Relaxed structures: P63/mmc TlInS2(0001) on F-43m GaAs(111)B

4 cells of TlInS2(0001) on 4 of GaAs(111)B, with [2-1-10] along [10-1]; the film is strained by +4.0% and +4.0% in the plane and −2.8% along its normal. The learned potential PET-MAD placed the film on the substrate, for up to three pairs of terminations. DFT then relaxed up to 6 Å on each side of the interface, with the rest of the substrate held and the rest of the film rigid, and the same atoms of each slab alone.

The interface (28 As, 28 Ga, 12 In, 24 S and 12 Tl atoms), relaxed in r2SCAN+rVV10:
104
Lattice="7.9899 0 0 -3.9949 6.9194 0 0 0 57.6" pbc="T T F"
Ga 3.992 2.481 7.216
Ga -2.154 5.673 7.217
Ga 2.153 5.671 7.212
As -0.003 0.291 7.3
As -1.746 3.308 7.299
As 1.741 3.31 7.297
As 0 6.915 7.36
Ga 0.002 0.004 9.781
Ga -1.991 3.454 9.781
Ga 1.993 3.455 9.779
Ga 0.003 6.918 9.856
As 1.993 1.155 10.646
As 6.001 1.155 10.647
As 0.002 4.604 10.646
As 3.996 4.611 10.636
Ga 1.998 1.153 13.083
Ga 5.992 1.153 13.083
Ga 0 4.613 13.083
Ga 3.995 4.613 13.083
As 0 2.307 13.898
As 3.995 2.307 13.898
As -1.998 5.766 13.898
As 1.998 5.766 13.898
Ga 0 2.307 16.345
Ga 3.995 2.307 16.345
Ga -1.998 5.766 16.345
Ga 1.998 5.766 16.345
As 0 0 17.16
As 3.995 0 17.16
As -1.997 3.46 17.16
As 1.997 3.46 17.16
Ga 0 0 19.606
Ga 3.995 0 19.606
Ga -1.997 3.46 19.606
Ga 1.997 3.46 19.606
As 1.998 1.153 20.422
As 5.992 1.153 20.422
As 0 4.613 20.422
As 3.995 4.613 20.422
Ga 1.998 1.153 22.868
Ga 5.992 1.153 22.868
Ga 0 4.613 22.868
Ga 3.995 4.613 22.868
As -2 5.762 23.616
As 3.991 2.306 23.651
As 1.994 5.764 23.66
As -0.01 2.305 23.798
Ga -1.954 5.742 26.024
Ga 3.898 2.234 26.079
Ga 1.896 5.723 26.1
Ga 0.06 2.354 26.347
As 5.844 3.47 27.013
As 3.976 6.761 26.984
As -0.059 6.881 27.029
As 2.091 3.516 27.152
Ga 4.513 4.853 28.723
Tl 5.867 1.007 29.132
Tl 1.918 1.224 29.179
S -2.516 5.439 30.791
S 1.728 5.636 31.113
S 3.835 2.126 31.15
S -0.21 2.182 31.171
In 3.741 6.735 32.402
In 1.782 3.321 32.459
In 5.783 3.315 32.457
In -0.045 6.83 32.581
S 1.817 0.871 33.774
S -0.266 4.502 33.838
S 3.788 4.446 33.857
S 5.849 1.015 33.973
Tl -0.187 2.135 36.067
Tl 3.808 2.135 36.067
Tl -2.185 5.595 36.067
Tl 1.81 5.595 36.067
S 1.812 0.98 38.286
S 5.807 0.98 38.286
S -0.186 4.44 38.286
S 3.809 4.44 38.286
In 1.809 3.286 39.681
In 5.804 3.286 39.681
In -0.188 6.746 39.681
In 3.807 6.746 39.681
S -0.189 2.131 41.074
S 3.805 2.131 41.074
S -2.187 5.591 41.074
S 1.808 5.591 41.074
Tl 1.811 0.975 43.296
Tl 5.806 0.975 43.296
Tl -0.186 4.435 43.296
Tl 3.809 4.435 43.296
S -0.191 2.1 45.513
S 3.804 2.1 45.513
S -2.188 5.616 45.52
S 1.807 5.616 45.52
In 1.809 3.31 46.904
In 5.804 3.31 46.904
In -0.189 6.721 46.905
In 3.806 6.721 46.905
S 1.807 1.021 48.312
S 5.802 1.021 48.312
S -0.188 4.412 48.266
S 3.807 4.412 48.266
Tl -0.185 2.177 50.227
Tl 3.81 2.177 50.227

The strained slab of P63/mmc TlInS2(0001) alone (12 In, 24 S and 12 Tl atoms), relaxed in r2SCAN+rVV10:
48
Lattice="7.9899 0 0 -3.9949 6.9194 0 0 0 34.56" pbc="T T F"
Tl 1.758 0.847 6.806
Tl 5.753 0.847 6.806
S -0.244 2.013 8.637
S 3.751 2.013 8.637
S -2.245 5.549 8.698
S 1.75 5.549 8.698
In 1.76 3.227 10.062
In 5.755 3.228 10.062
In -0.243 6.648 10.061
In 3.752 6.648 10.062
S -0.236 4.331 11.445
S 3.758 4.331 11.445
S 1.761 0.935 11.457
S 5.755 0.935 11.458
Tl -0.234 2.055 13.664
Tl 3.761 2.055 13.664
Tl -2.232 5.514 13.664
Tl 1.763 5.514 13.664
S 1.765 0.9 15.883
S 5.76 0.9 15.883
S -0.233 4.359 15.883
S 3.762 4.359 15.883
In 1.762 3.206 17.278
In 5.757 3.206 17.278
In -0.235 6.666 17.278
In 3.76 6.666 17.278
S -0.236 2.051 18.671
S 3.759 2.051 18.671
S -2.234 5.511 18.671
S 1.761 5.511 18.671
Tl 1.764 0.895 20.892
Tl 5.759 0.895 20.892
Tl -0.233 4.354 20.892
Tl 3.762 4.354 20.892
S -0.239 2.02 23.109
S 3.756 2.02 23.109
S -2.235 5.536 23.116
S 1.76 5.536 23.116
In 1.762 3.23 24.5
In 5.757 3.23 24.5
In -0.236 6.641 24.502
In 3.759 6.641 24.502
S 1.76 0.941 25.909
S 5.755 0.941 25.909
S -0.235 4.332 25.863
S 3.76 4.332 25.863
Tl -0.232 2.097 27.824
Tl 3.763 2.097 27.824

The interface (28 As, 28 Ga, 12 In, 24 S and 12 Tl atoms), relaxed in r2SCAN+rVV10:
104
Lattice="7.9899 0 0 -3.9949 6.9194 0 0 0 60.48" pbc="T T F"
As -2.003 5.761 7.262
Ga -2.003 3.704 8.82
Ga -3.782 6.794 8.828
Ga -0.223 6.79 8.83
As 5.984 1.148 9.349
Ga 1.994 3.463 9.703
As 1.994 1.129 9.968
As -0.03 4.619 9.968
As 4.017 4.624 9.971
Ga 5.992 1.155 12.066
Ga 1.997 1.166 12.389
Ga 0.011 4.606 12.389
Ga 3.985 4.607 12.393
As 0 2.307 13.124
As 3.995 2.307 13.124
As -1.998 5.766 13.124
As 1.998 5.766 13.124
Ga 0 2.307 15.57
Ga 3.995 2.307 15.57
Ga -1.998 5.766 15.57
Ga 1.998 5.766 15.57
As 0 0 16.386
As 3.995 0 16.386
As -1.997 3.46 16.386
As 1.997 3.46 16.386
Ga 0 0 18.832
Ga 3.995 0 18.832
Ga -1.997 3.46 18.832
Ga 1.997 3.46 18.832
As 1.998 1.153 19.648
As 5.992 1.153 19.648
As 0 4.613 19.648
As 3.995 4.613 19.648
Ga 1.998 1.153 22.094
Ga 5.992 1.153 22.094
Ga 0 4.613 22.094
Ga 3.995 4.613 22.094
As 0 2.307 22.909
As 3.995 2.307 22.909
As -1.998 5.766 22.909
As 1.998 5.766 22.909
Ga -0.006 2.286 25.361
Ga 3.99 2.305 25.371
Ga -2.018 5.772 25.361
Ga 2.013 5.773 25.359
As -1.982 3.469 26.189
As 1.969 3.471 26.18
As -0.002 6.89 26.178
As 3.992 6.918 26.166
Ga 3.988 0.479 28.567
Ga 2.425 3.218 28.561
Ga 5.552 3.222 28.576
Ga 3.991 6.913 28.605
As 1.935 1.127 29.651
As 6.044 1.113 29.659
As 3.973 4.681 29.677
Tl -0.007 2.424 32.203
Tl 3.982 2.366 32.173
S -0.013 0.198 34.131
S -2.019 3.594 34.118
S 1.995 3.598 34.118
S 3.982 0.157 34.159
In 1.994 1.288 35.482
In 5.982 1.288 35.482
In -0.004 4.777 35.482
In 3.992 4.783 35.473
S 0.001 2.48 36.914
S 3.995 2.472 36.916
S -2.005 5.894 36.899
S 2.012 5.896 36.899
Tl 0.008 0.145 39.039
Tl 4.003 0.145 39.039
Tl -1.99 3.604 39.039
Tl 2.005 3.604 39.039
S 0.009 2.45 41.258
S 4.004 2.45 41.258
S -1.988 5.909 41.258
S 2.007 5.909 41.258
In 2.004 1.296 42.653
In 5.999 1.296 42.653
In 0.007 4.756 42.653
In 4.002 4.756 42.653
S 0.006 0.141 44.046
S 4.001 0.141 44.046
S -1.992 3.601 44.046
S 2.003 3.601 44.046
Tl 0.009 2.445 46.267
Tl 4.004 2.445 46.267
Tl -1.989 5.904 46.267
Tl 2.006 5.904 46.267
S 0.005 0.166 48.491
S 4 0.166 48.491
S -1.994 3.57 48.484
S 2.001 3.57 48.484
In 2.004 1.272 49.877
In 5.999 1.272 49.877
In 0.007 4.78 49.875
In 4.002 4.78 49.875
S -1.991 5.881 51.238
S 2.004 5.881 51.238
S 0.005 2.491 51.284
S 4 2.491 51.284
Tl -1.988 3.647 53.199
Tl 2.007 3.647 53.199
